Relaxed structures from a DFT study of TiI4 adsorbed on a free monolayer of MoS2

They can include metastable forms and reference structures, such as a clean host or a free molecule. Learned potentials proposed many of the starting structures, and made any amorphous part.

A slab (I4Mo16S32Ti), relaxed in r2SCAN+rVV10 with the first atom held:
53
Lattice="12.6927 0 0 -6.3464 10.9922 0 0 0 24" pbc="T T F"
S 1.587 0.916 5
S 4.762 0.913 4.996
S 7.938 0.916 4.999
S 11.109 0.915 5.006
S 0 3.666 5.006
S 3.172 3.667 4.997
S 6.352 3.667 4.996
S 9.524 3.667 5.005
S -1.584 6.414 5.009
S 1.587 6.415 5.006
S 4.762 6.417 4.999
S 7.937 6.415 5.005
S -3.171 9.159 5.006
S 0.003 9.159 5.006
S 3.177 9.163 5.006
S 6.347 9.163 5.006
Mo 3.177 1.834 6.55
Mo 6.347 1.834 6.549
Mo 4.762 4.58 6.549
Mo 0.003 1.833 6.559
Mo 9.522 1.834 6.558
Mo -1.584 4.581 6.564
Mo 1.589 4.581 6.559
Mo 7.935 4.582 6.558
Mo -3.171 7.33 6.564
Mo 0.003 7.33 6.564
Mo 3.176 7.329 6.559
Mo 6.349 7.329 6.559
Mo -4.757 10.078 6.559
Mo -1.584 10.078 6.559
Mo 1.589 10.078 6.559
Mo 4.762 10.078 6.565
S 1.596 0.921 8.106
S 4.763 0.921 8.109
S 7.928 0.922 8.105
S 11.108 0.92 8.118
S 0.004 3.664 8.118
S 3.179 3.664 8.109
S 6.346 3.664 8.108
S 9.52 3.664 8.117
S -1.584 6.413 8.12
S 1.592 6.412 8.118
S 4.762 6.406 8.105
S 7.933 6.412 8.117
S -3.171 9.164 8.118
S 0.003 9.164 8.118
S 3.173 9.16 8.118
S 6.351 9.16 8.118
I 8.979 0.232 11.623
I 0.423 0.302 11.615
I 4.759 7.678 11.623
Ti 4.722 10.066 12.494
I 4.726 10.071 15.034
